Relaxed structures from a DFT study of an O vacancy in amorphous InGaZnO4 (cooled at 3 K/ps)

They can include metastable forms and reference structures, such as a clean host or a free molecule. Learned potentials proposed many of the starting structures, and made any amorphous part.

A periodic cell (Ga24In24O95Zn24, charge +2), relaxed in r2SCAN:
167
Lattice="12.7568 0 0 0 12.7568 0 0 0 12.7568" pbc="T T T"
O 12.441 8.226 0.118
Zn 2.544 10.729 0.081
O 4.838 4.018 0.29
O 5.01 7.375 0.271
O 4.809 10.393 0.329
O 2.57 8.565 0.387
Ga 8.562 9.046 0.436
O 9.866 10.464 0.412
O 10.101 0.963 0.454
O 1.643 5.416 0.643
O 9.511 7.451 0.643
O 5.15 0.841 0.692
Zn 12.513 4.73 0.894
Zn 5.216 5.693 1.138
Ga 4.307 8.818 1.13
Ga 8.332 4.381 1.235
In 11.887 10.093 1.151
In 6.215 11.76 1.236
O 11.719 3.046 1.279
O 2.594 2.39 1.434
Zn 5.66 2.643 1.37
Zn 12.072 0.945 1.476
In 1.128 7.399 1.522
O 7.066 5.621 1.707
O 2.482 11.79 1.723
O 7.567 2.76 1.833
Zn 8.897 1.279 1.912
Zn 2.558 4.277 2.008
O 7.703 9.668 1.963
O 12.18 6.154 2.191
O 11.455 11.919 2.275
O 7.887 12.454 2.37
In 3.587 0.804 2.466
O 9.631 4.814 2.466
O 0.589 9.278 2.597
In 9.374 10.973 2.628
In 10.257 6.91 2.657
O 10.646 9.183 2.792
O 4.177 5.344 2.861
O 3.923 8.933 2.918
O 5.067 12.097 3.026
O 4.91 2.444 3.207
In 10.994 3.293 3.238
O 1.999 6.819 3.326
In 1.875 10.76 3.373
O 12.463 1.383 3.465
Ga 7.162 6.063 3.483
O 1.416 3.861 3.581
Ga 3.822 7.137 3.618
O 9.492 1.959 3.723
O 8.538 7.229 3.792
Zn 7.426 8.839 3.813
Zn 7.617 2.764 3.854
O 5.844 7.318 3.929
Zn 4.789 10.383 3.992
Zn 6.738 12.418 4.038
Ga 4.78 4.03 4.064
Ga 12.036 9.242 4.05
In 0.438 5.645 4.217
Ga 11.716 12.448 4.153
O 2.498 0.845 4.369
Ga 1.173 2.212 4.361
O 6.653 4.442 4.377
O 11.948 7.357 4.525
O 6.644 10.481 4.522
O 9.909 11.73 4.525
O 0.126 10.981 4.57
O 11.568 4.422 4.825
O 7.305 1.203 5.001
O 3.132 10.656 5.074
O 3.651 7.243 5.488
O 3.821 4.237 5.645
In 9.335 0.847 5.657
O 11.403 0.598 5.831
O 11.253 9.406 5.784
Zn 5.603 7.352 5.934
O 0.907 2.44 6.209
Zn 10.306 4.713 6.196
Ga 11.181 7.595 6.184
In 3.003 12.542 6.195
O 1.096 5.627 6.345
Ga 2.93 5.737 6.253
O 8.277 9.139 6.263
Zn 9.708 10.585 6.291
O 8.778 3.386 6.372
Zn 7.066 4.405 6.388
O 9.725 6.545 6.435
O 5.214 12.264 6.491
Zn 6.268 1.183 6.582
In 3.323 9.248 6.748
In 6.718 10.541 6.69
O 6.89 6.265 6.764
O 5.308 9.037 6.784
O 8.314 12.032 6.833
Ga 0.002 0.999 6.981
Ga 8.242 7.469 7.049
In 0.013 10.405 7.018
O 1.065 12.236 6.977
Zn 3.852 2.87 7.087
O 5.859 3.033 7.14
O 1.399 8.793 7.099
Zn 0.627 3.963 7.475
O 10.932 11.016 7.833
O 3.436 1.121 7.903
O 11.833 7.578 7.888
O 3.157 6.402 8.004
O 9.847 1.302 8.13
Ga 9.362 3.093 8.118
O 10.867 4.151 8.085
O 3.294 10.963 8.141
In 1.015 6.994 8.244
O 2.553 3.667 8.371
O 6.573 0.99 8.605
In 4.912 12.328 8.637
O 12.697 1.666 8.701
O 8.508 7.86 8.83
In 8.329 12.517 8.889
Ga 6.329 2.81 9.008
O 6.724 10.885 8.967
Ga 3.569 5.036 9.138
Zn 10.372 7.558 9.082
O 0.371 5.111 9.182
O 8.046 3.556 9.346
O 0.326 10.355 9.316
In 2.022 1.911 9.534
O 5.11 4.131 9.481
Ga 2.075 11.076 9.497
Ga 11.049 1.315 9.629
Ga 11.104 10.667 9.613
Zn 8.107 9.455 9.721
Ga 11.448 4.606 9.885
O 9.289 10.957 10.079
O 10.095 5.958 10.25
O 1.668 12.685 10.267
O 1.463 7.371 10.378
O 5.153 8.596 10.456
O 11.138 8.85 10.482
O 9.005 0.907 10.561
O 10.953 2.918 10.564
Zn 8.399 5.144 10.635
O 11.435 12.435 10.57
O 4.779 12.228 10.687
O 3.51 5.64 10.894
O 2.541 9.992 10.951
O 6.168 2.417 11.051
In 0.486 9.103 11.083
In 5.864 10.456 11.137
Zn 8.117 2.414 11.244
O 1.22 3.192 11.167
In 1.383 5.264 11.244
In 3.399 7.878 11.195
O 3.376 1.88 11.26
Ga 5.327 4.301 11.332
O 6.697 5.568 11.321
Zn 6.363 7.412 11.469
Ga 0.3 12.469 11.478
Ga 4.949 1.049 11.625
O 7.596 8.926 11.627
O 12.059 5.335 11.782
In 10.909 7.093 11.935
In 9.308 12.136 11.965
O 7.232 11.743 12.183
O 8.892 3.882 12.296
O 0.379 10.854 12.381
Ga 1.986 2.167 12.502
Zn 10.624 2.761 12.453
O 0.565 0.957 12.749

A periodic cell (Ga24In24O95Zn24, charge +2), relaxed in HSE06:
167
Lattice="12.7568 0 0 0 12.7568 0 0 0 12.7568" pbc="T T T"
O 12.451 8.233 0.114
Zn 2.529 10.719 0.101
O 4.868 4.021 0.274
O 5.013 7.372 0.283
O 4.819 10.393 0.343
O 2.578 8.559 0.387
Ga 8.572 9.052 0.429
O 9.873 10.466 0.402
O 10.08 0.956 0.451
O 1.623 5.42 0.649
O 9.528 7.46 0.615
O 5.149 0.848 0.678
Zn 12.488 4.748 0.901
Zn 5.218 5.689 1.144
Ga 4.311 8.815 1.126
Ga 8.324 4.365 1.237
In 11.889 10.089 1.15
In 6.198 11.79 1.229
O 11.705 3.051 1.291
O 2.603 2.389 1.427
Zn 5.652 2.642 1.379
Zn 12.07 0.949 1.479
In 1.126 7.402 1.525
O 7.067 5.607 1.716
O 2.489 11.793 1.745
Zn 8.886 1.269 1.921
O 7.563 2.755 1.85
Zn 2.538 4.278 2.016
O 7.753 9.642 1.982
O 12.165 6.177 2.198
O 11.446 11.911 2.266
O 9.638 4.813 2.438
O 7.887 12.431 2.36
In 3.579 0.814 2.482
In 10.238 6.911 2.618
O 0.6 9.285 2.586
In 9.385 10.963 2.612
O 10.664 9.173 2.785
O 4.18 5.347 2.867
O 3.942 8.917 2.913
O 5.066 12.115 3.014
O 4.893 2.455 3.208
In 10.977 3.303 3.237
O 2.002 6.804 3.311
In 1.858 10.771 3.376
O 12.464 1.368 3.469
Ga 7.159 6.061 3.487
O 1.399 3.858 3.585
Ga 3.82 7.137 3.623
O 9.498 1.958 3.727
O 8.55 7.208 3.78
Zn 7.434 8.832 3.826
Zn 7.625 2.766 3.873
O 5.854 7.313 3.945
Ga 12.048 9.236 4.043
Zn 4.777 10.395 3.976
Zn 6.746 12.404 4.028
Ga 4.78 4.038 4.068
Ga 11.713 12.439 4.144
In 0.436 5.647 4.216
O 2.504 0.865 4.381
Ga 1.16 2.212 4.364
O 6.65 4.442 4.382
O 6.625 10.48 4.525
O 0.121 10.98 4.543
O 9.907 11.716 4.508
O 12.014 7.375 4.551
O 11.555 4.437 4.805
O 7.318 1.188 5.005
O 3.12 10.671 5.066
O 3.647 7.243 5.488
In 9.335 0.801 5.631
O 3.825 4.244 5.648
O 11.39 0.583 5.827
O 11.275 9.41 5.784
Zn 5.599 7.37 5.947
O 0.881 2.434 6.205
Zn 10.306 4.724 6.198
Ga 11.219 7.602 6.186
O 8.258 9.138 6.228
In 2.994 12.549 6.198
O 1.103 5.621 6.342
Ga 2.932 5.74 6.254
Zn 9.71 10.561 6.29
O 8.769 3.419 6.381
Zn 7.054 4.422 6.399
O 9.754 6.568 6.429
O 5.206 12.264 6.499
Zn 6.275 1.177 6.585
In 3.317 9.28 6.744
In 6.715 10.541 6.684
O 6.901 6.287 6.765
O 5.29 9.057 6.787
O 8.32 12.022 6.838
O 1.051 12.224 6.948
Ga 12.749 0.989 6.972
Ga 8.264 7.478 7.033
In 0.014 10.394 7.042
Zn 3.851 2.874 7.094
O 5.856 3.031 7.146
O 1.415 8.805 7.131
Zn 0.646 3.966 7.473
O 10.934 10.982 7.839
O 3.43 1.114 7.895
O 11.86 7.573 7.888
O 3.149 6.381 8.007
O 9.845 1.303 8.144
Ga 9.357 3.088 8.108
O 10.858 4.145 8.091
O 3.287 10.975 8.151
In 1.028 6.991 8.254
O 2.553 3.654 8.386
O 6.571 0.987 8.601
In 4.914 12.323 8.63
O 12.702 1.651 8.694
O 8.546 7.899 8.797
In 8.325 12.513 8.888
Ga 6.325 2.808 9.003
O 6.726 10.886 8.96
Zn 10.394 7.56 9.08
Ga 3.558 5.029 9.155
O 0.372 5.113 9.189
O 8.042 3.547 9.341
O 0.325 10.37 9.33
In 2.017 1.906 9.539
O 5.101 4.126 9.493
Ga 2.075 11.078 9.51
Ga 11.057 1.319 9.621
Ga 11.101 10.676 9.621
Zn 8.104 9.46 9.728
Ga 11.448 4.602 9.879
O 9.291 10.966 10.082
O 10.11 5.962 10.253
O 1.658 12.687 10.267
O 1.449 7.388 10.379
O 5.131 8.611 10.485
O 11.149 8.856 10.486
O 8.987 0.885 10.563
O 10.958 2.915 10.566
Zn 8.417 5.135 10.633
O 11.438 12.444 10.562
O 4.804 12.23 10.675
O 3.472 5.666 10.888
O 6.164 2.41 11.04
O 2.527 9.995 10.96
In 0.483 9.114 11.083
Zn 8.117 2.404 11.225
O 1.241 3.198 11.17
In 3.379 7.883 11.193
In 5.857 10.458 11.15
O 3.361 1.848 11.258
Ga 5.379 4.286 11.329
In 1.373 5.265 11.254
O 6.709 5.579 11.295
Zn 6.346 7.419 11.485
Ga 0.294 12.469 11.478
Ga 4.943 1.048 11.616
O 7.591 8.928 11.631
O 12.059 5.344 11.785
In 10.929 7.103 11.923
In 9.293 12.133 11.966
O 7.23 11.72 12.2
O 8.874 3.865 12.298
O 0.373 10.858 12.385
Ga 1.984 2.159 12.501
Zn 10.614 2.751 12.457
O 0.559 0.958 12.746

A periodic cell (Ga24In24O95Zn24, charge +2), relaxed in r2SCAN:
167
Lattice="12.7568 0 0 0 12.7568 0 0 0 12.7568" pbc="T T T"
O 12.415 8.206 0.123
Zn 2.534 10.714 0.088
O 9.527 1.154 0.211
O 4.843 3.967 0.326
O 5.002 7.346 0.296
O 2.554 8.53 0.391
O 4.787 10.367 0.352
O 9.845 10.472 0.414
Ga 8.556 9.019 0.453
O 5.148 0.814 0.717
O 1.635 5.364 0.659
O 9.516 7.435 0.666
Zn 12.511 4.666 0.915
Ga 4.284 8.785 1.142
Zn 5.211 5.658 1.152
In 11.876 10.105 1.152
O 11.737 2.938 1.294
Ga 8.328 4.382 1.268
In 6.207 11.725 1.253
O 2.539 2.342 1.449
Zn 5.668 2.605 1.432
In 1.106 7.358 1.51
Zn 12.467 0.971 1.614
O 7.068 5.64 1.716
O 2.438 11.777 1.742
O 7.54 2.803 1.938
Zn 8.837 1.282 1.971
Zn 2.565 4.236 2.022
O 7.696 9.657 1.974
O 12.175 6.102 2.195
O 11.46 12.017 2.213
O 7.853 12.438 2.404
In 3.57 0.777 2.496
O 9.653 4.783 2.488
O 0.568 9.238 2.574
In 9.354 10.978 2.617
In 10.26 6.883 2.675
O 10.64 9.202 2.788
O 4.168 5.325 2.877
O 3.871 8.932 2.931
O 5.045 12.074 3.041
O 4.858 2.423 3.23
In 11.005 3.257 3.251
O 1.983 6.818 3.328
In 1.914 10.643 3.362
O 12.542 1.377 3.526
Ga 7.129 6.069 3.495
O 1.454 3.852 3.624
Ga 3.803 7.117 3.634
O 9.521 1.912 3.74
O 8.532 7.209 3.796
O 5.817 7.327 3.935
Zn 7.467 8.843 3.871
Zn 7.689 2.807 3.963
Ga 12.029 9.232 4.044
Zn 4.791 10.354 4.006
Ga 4.769 4.01 4.087
Zn 6.703 12.432 4.065
Ga 11.731 12.421 4.137
In 0.448 5.634 4.228
O 2.539 0.869 4.425
Ga 1.223 2.227 4.447
O 6.628 4.451 4.401
O 11.924 7.336 4.508
O 6.634 10.482 4.523
O 0.137 10.953 4.519
O 9.933 11.692 4.507
O 11.6 4.384 4.829
O 7.326 1.194 5.037
O 3.131 10.622 5.088
O 3.631 7.204 5.506
In 9.356 0.792 5.684
O 3.818 4.2 5.674
O 11.425 0.549 5.812
O 11.274 9.387 5.792
Zn 5.583 7.327 5.939
Zn 10.31 4.716 6.163
Ga 11.199 7.575 6.19
O 8.256 9.099 6.186
In 2.998 12.511 6.206
O 0.892 2.417 6.277
O 8.768 3.434 6.301
Ga 2.932 5.694 6.293
Zn 9.708 10.532 6.275
Zn 7.036 4.405 6.429
O 1.091 5.61 6.366
O 9.733 6.535 6.42
O 5.208 12.252 6.494
Zn 6.245 1.184 6.592
In 6.7 10.508 6.682
O 6.875 6.263 6.776
O 5.295 9.009 6.79
In 3.311 9.217 6.761
O 8.314 11.955 6.803
Ga 12.734 0.955 7.01
Ga 8.244 7.45 7.023
In 0.01 10.376 7.048
O 1.057 12.198 6.977
Zn 3.865 2.842 7.13
O 1.391 8.758 7.112
O 5.862 3.021 7.186
Zn 0.585 3.953 7.495
O 10.917 10.983 7.841
O 3.42 1.086 7.919
O 11.835 7.545 7.896
O 9.814 1.298 8.004
Ga 9.348 3.093 8.048
O 3.172 6.347 8.04
O 10.888 4.116 8.053
O 3.288 10.932 8.149
In 1.019 6.96 8.264
O 2.548 3.642 8.39
O 6.559 0.952 8.613
In 4.899 12.302 8.645
O 12.634 1.575 8.739
O 8.523 7.865 8.79
In 8.304 12.458 8.834
O 6.696 10.847 8.949
Ga 6.395 2.767 9.06
Zn 10.367 7.519 9.089
Ga 3.586 4.979 9.189
O 0.354 5.081 9.202
O 8.053 3.6 9.253
O 0.32 10.335 9.329
In 2.005 1.877 9.527
Ga 2.075 11.044 9.51
Ga 10.938 1.272 9.625
O 5.086 4.001 9.569
Ga 11.08 10.62 9.621
Zn 8.058 9.406 9.728
Ga 11.424 4.565 9.871
O 9.253 10.899 10.055
O 10.092 5.921 10.255
O 1.67 12.657 10.275
O 9.044 0.869 10.409
O 1.435 7.35 10.388
O 5.15 8.55 10.476
O 11.127 8.822 10.487
O 10.945 2.888 10.567
O 11.394 12.378 10.606
Zn 8.415 5.001 10.66
O 4.763 12.192 10.696
O 3.475 5.632 10.915
O 2.539 9.961 10.961
O 6.284 2.34 11.129
In 0.471 9.078 11.095
In 5.829 10.416 11.15
O 3.428 1.856 11.245
O 1.246 3.158 11.16
In 3.385 7.835 11.2
In 1.364 5.233 11.252
O 6.71 5.522 11.334
Ga 5.413 4.2 11.388
Zn 6.36 7.361 11.495
Ga 0.281 12.438 11.458
Ga 4.987 1.004 11.642
Zn 8.189 2.144 11.602
O 7.583 8.893 11.647
O 12.044 5.278 11.818
In 10.897 7.044 11.946
In 9.261 12.081 11.893
O 7.186 11.732 12.165
O 8.894 3.887 12.335
O 0.384 10.835 12.387
Ga 2.047 2.143 12.475
Zn 10.65 2.779 12.464
O 0.607 0.935 12.712

A periodic cell (Ga24In24O95Zn24, charge +2), relaxed in HSE06:
167
Lattice="12.7568 0 0 0 12.7568 0 0 0 12.7568" pbc="T T T"
O 12.426 8.212 0.119
Zn 2.522 10.701 0.106
O 9.52 1.143 0.206
O 4.879 3.969 0.309
O 5.01 7.342 0.311
O 2.565 8.524 0.39
Ga 8.567 9.027 0.444
O 4.799 10.367 0.365
O 9.853 10.477 0.405
O 9.536 7.447 0.64
O 5.152 0.82 0.705
O 1.615 5.37 0.665
Zn 12.488 4.687 0.925
Ga 4.292 8.782 1.139
Zn 5.215 5.653 1.159
In 11.878 10.101 1.152
In 6.194 11.753 1.246
O 11.722 2.947 1.304
Ga 8.324 4.367 1.27
O 2.558 2.342 1.443
Zn 5.661 2.603 1.442
In 1.107 7.365 1.514
Zn 12.444 0.976 1.613
O 7.072 5.622 1.726
O 2.454 11.779 1.76
Zn 8.825 1.274 1.969
O 7.538 2.798 1.951
Zn 2.544 4.24 2.031
O 7.743 9.636 1.988
O 12.165 6.131 2.203
O 11.446 12.011 2.205
O 7.857 12.416 2.391
In 3.567 0.786 2.512
O 9.665 4.783 2.455
In 10.246 6.886 2.64
O 0.582 9.247 2.565
In 9.367 10.971 2.604
O 10.657 9.198 2.781
O 4.17 5.327 2.884
O 3.894 8.915 2.926
O 5.051 12.091 3.031
O 4.846 2.432 3.234
In 10.989 3.266 3.252
O 1.987 6.802 3.314
In 1.894 10.667 3.365
O 12.54 1.366 3.527
Ga 7.131 6.063 3.499
O 1.434 3.85 3.627
Ga 3.803 7.116 3.638
O 9.527 1.911 3.74
O 8.545 7.188 3.783
O 5.83 7.318 3.947
Zn 7.466 8.831 3.867
Zn 7.695 2.801 3.98
Ga 12.04 9.23 4.038
Zn 4.779 10.368 3.99
Ga 4.769 4.016 4.091
Zn 6.721 12.413 4.057
Ga 11.724 12.418 4.129
In 0.446 5.638 4.227
O 2.541 0.88 4.434
Ga 1.21 2.223 4.447
O 6.626 4.448 4.405
O 11.979 7.356 4.529
O 6.619 10.476 4.527
O 0.129 10.958 4.488
O 9.927 11.684 4.494
O 11.585 4.405 4.808
O 7.341 1.177 5.045
O 3.118 10.636 5.08
O 3.63 7.207 5.505
In 9.357 0.757 5.673
O 3.822 4.208 5.677
O 11.412 0.539 5.809
O 11.3 9.396 5.793
Zn 5.582 7.346 5.949
Zn 10.307 4.727 6.166
Ga 11.232 7.586 6.191
O 8.245 9.1 6.171
In 2.987 12.517 6.21
O 0.872 2.409 6.271
O 8.756 3.46 6.305
Ga 2.937 5.701 6.293
Zn 9.712 10.515 6.276
Zn 7.023 4.419 6.438
O 1.102 5.608 6.361
O 9.761 6.56 6.417
O 5.198 12.248 6.501
Zn 6.25 1.172 6.596
In 6.698 10.507 6.677
O 6.888 6.283 6.774
O 5.278 9.03 6.79
In 3.307 9.249 6.755
O 8.317 11.946 6.811
Ga 12.725 0.946 7.005
Ga 8.264 7.457 7.014
O 1.042 12.185 6.951
Zn 3.86 2.843 7.136
O 1.41 8.771 7.148
In 0.011 10.363 7.081
O 5.856 3.014 7.189
Zn 0.619 3.956 7.492
O 3.413 1.078 7.912
O 11.861 7.546 7.895
O 10.918 10.954 7.851
O 9.807 1.299 8.005
Ga 9.336 3.088 8.037
O 3.164 6.323 8.044
O 10.865 4.116 8.057
O 3.28 10.941 8.159
In 1.031 6.958 8.274
O 2.548 3.626 8.409
O 6.553 0.946 8.611
In 4.898 12.295 8.638
O 12.632 1.558 8.733
O 8.556 7.893 8.767
In 8.293 12.451 8.834
O 6.698 10.845 8.941
Ga 6.386 2.763 9.05
Zn 10.388 7.52 9.087
Ga 3.575 4.971 9.21
O 0.351 5.081 9.205
O 8.045 3.585 9.251
O 0.317 10.35 9.344
In 2 1.87 9.535
Ga 2.074 11.047 9.523
Ga 10.934 1.271 9.617
O 5.08 3.999 9.585
Ga 11.073 10.628 9.633
Zn 8.054 9.406 9.733
Ga 11.421 4.559 9.857
O 9.25 10.906 10.06
O 10.108 5.926 10.258
O 1.659 12.659 10.276
O 9.04 0.851 10.402
O 1.415 7.367 10.386
O 5.126 8.564 10.505
O 11.134 8.829 10.492
O 10.947 2.884 10.564
O 11.394 12.382 10.603
Zn 8.431 4.999 10.65
O 4.787 12.191 10.685
O 3.427 5.662 10.908
O 2.525 9.963 10.969
O 6.284 2.328 11.119
In 0.465 9.09 11.095
O 3.412 1.823 11.246
O 1.266 3.163 11.164
In 3.361 7.842 11.195
In 5.823 10.416 11.165
In 1.348 5.233 11.262
O 6.725 5.533 11.309
Ga 5.479 4.176 11.388
Zn 6.341 7.366 11.512
Ga 0.274 12.439 11.46
Ga 4.979 1.001 11.635
Zn 8.195 2.136 11.581
O 7.577 8.896 11.65
O 12.042 5.286 11.823
In 10.917 7.053 11.935
In 9.248 12.078 11.892
O 7.186 11.712 12.178
O 8.875 3.873 12.334
O 0.377 10.84 12.393
Ga 2.045 2.136 12.477
Zn 10.64 2.774 12.465
O 0.602 0.935 12.714

A periodic cell (Ga24In24O95Zn24), relaxed in r2SCAN:
167
Lattice="12.7568 0 0 0 12.7568 0 0 0 12.7568" pbc="T T T"
Zn 2.566 10.677 0.089
O 4.813 4.054 0.213
O 12.414 8.247 0.15
O 4.81 10.387 0.35
O 10.107 0.98 0.428
Ga 8.618 9.051 0.421
O 9.898 10.478 0.404
O 5.23 7.409 0.537
O 2.532 8.649 0.455
O 1.701 5.422 0.601
O 5.147 0.791 0.712
O 9.528 7.441 0.655
Zn 12.583 4.728 0.879
Ga 4.255 8.791 1.13
Zn 5.675 2.638 1.249
Ga 8.383 4.351 1.246
Zn 5.225 5.654 1.206
In 11.907 10.113 1.174
O 11.74 3.059 1.289
In 6.225 11.711 1.285
Zn 12.089 0.969 1.481
O 2.609 2.386 1.476
In 1.159 7.397 1.496
O 7.088 5.538 1.733
O 2.467 11.787 1.736
O 7.585 2.733 1.79
Zn 8.941 1.279 1.918
O 7.714 9.702 1.909
Zn 2.539 4.288 2.02
O 12.218 6.151 2.178
O 11.455 11.95 2.261
O 7.903 12.473 2.372
In 3.623 0.763 2.48
O 9.669 4.811 2.481
O 0.571 9.255 2.619
In 9.373 10.985 2.644
In 10.306 6.905 2.671
O 10.643 9.203 2.788
O 4.168 5.296 2.881
O 3.911 8.932 2.978
O 5.008 2.404 3.117
O 5.069 12.024 3.08
In 11.069 3.334 3.272
O 2.013 6.824 3.32
In 1.954 10.638 3.353
O 12.491 1.4 3.474
O 1.326 3.882 3.541
Ga 7.186 6.032 3.492
O 9.52 2.01 3.717
Ga 3.826 7.104 3.66
O 8.543 7.238 3.749
Zn 7.374 8.81 3.672
Zn 7.596 2.75 3.808
O 5.865 7.298 3.898
Ga 4.79 3.945 4.034
Zn 6.739 12.428 4.043
Ga 12.034 9.248 4.062
Ga 11.731 12.472 4.142
Zn 4.847 10.289 4.191
In 0.525 5.696 4.327
O 2.565 0.928 4.399
Ga 1.211 2.241 4.372
O 6.653 4.425 4.396
O 11.919 7.352 4.524
O 6.797 10.488 4.477
O 0.117 10.995 4.548
O 9.918 11.784 4.511
O 11.599 4.484 4.874
O 7.312 1.221 4.995
O 3.096 10.678 5.081
O 3.747 4.009 5.535
O 3.702 7.073 5.537
In 9.347 0.893 5.654
O 11.12 9.425 5.721
O 11.413 0.617 5.831
Zn 5.628 7.4 5.912
O 0.881 2.488 6.205
Zn 10.31 4.719 6.235
Ga 11.102 7.632 6.162
In 3.002 12.512 6.185
O 5.175 9.204 6.326
Zn 9.657 10.613 6.283
O 8.758 3.402 6.387
Zn 7.016 4.386 6.42
O 1.306 5.666 6.431
O 9.664 6.544 6.384
O 8.261 9.14 6.449
Ga 3.208 5.577 6.491
O 5.239 12.262 6.461
Zn 6.276 1.192 6.588
O 1.131 8.841 6.634
In 6.713 10.551 6.661
O 6.839 6.268 6.795
In 3.169 9.144 6.77
O 8.313 12.054 6.799
In 12.706 10.507 6.878
Ga 12.75 1.056 6.995
O 1.055 12.294 6.982
Zn 3.832 2.77 7.069
Ga 8.22 7.431 7.121
O 5.853 3.011 7.21
Zn 0.746 4.005 7.497
O 10.913 11.052 7.816
O 3.456 1.044 7.915
O 11.743 7.543 7.867
O 9.829 1.316 8.104
Ga 9.312 3.1 8.141
O 10.781 4.189 8.128
In 0.968 7.133 8.139
O 3.263 10.93 8.095
O 2.987 7.718 8.329
O 2.529 3.551 8.4
O 6.591 0.922 8.585
In 4.913 12.266 8.617
O 12.665 1.651 8.731
Ga 3.745 5.028 8.771
O 8.473 7.759 8.914
O 6.72 10.838 8.919
In 8.349 12.489 8.862
Ga 6.318 2.705 9.119
O 0.364 5.14 9.135
Zn 10.355 7.532 9.138
O 0.312 10.275 9.257
O 8.015 3.537 9.389
Ga 2.014 11.071 9.423
Ga 11.013 1.299 9.64
In 2.034 1.886 9.58
O 5.016 3.923 9.56
Ga 11.111 10.631 9.583
Zn 8.074 9.418 9.701
Ga 11.466 4.607 9.884
O 9.277 10.928 10.048
O 1.624 12.657 10.232
O 10.09 5.937 10.306
O 1.305 7.337 10.439
In 3.35 7.998 10.369
O 9.071 0.899 10.527
O 5.253 8.621 10.501
O 11.126 8.85 10.494
O 10.986 2.914 10.572
Zn 8.354 5.151 10.639
O 3.565 5.718 10.588
O 11.434 12.388 10.573
O 4.772 12.162 10.667
O 2.522 9.978 10.868
O 6.242 2.21 11.061
In 0.48 9.108 11.125
O 1.296 3.225 11.205
In 1.451 5.294 11.163
O 6.634 5.642 11.242
In 5.899 10.467 11.195
O 3.354 1.738 11.316
Zn 8.14 2.376 11.291
Ga 5.117 4.584 11.267
Ga 0.297 12.468 11.484
Ga 4.972 0.971 11.631
O 7.631 8.947 11.639
Zn 6.33 7.464 11.657
O 12.103 5.311 11.774
In 9.331 12.128 11.945
In 10.944 7.054 11.963
O 7.249 11.773 12.208
O 8.905 3.892 12.289
O 0.409 10.862 12.394
Ga 2.013 2.165 12.54
Zn 10.66 2.787 12.453
O 0.554 0.98 12.733
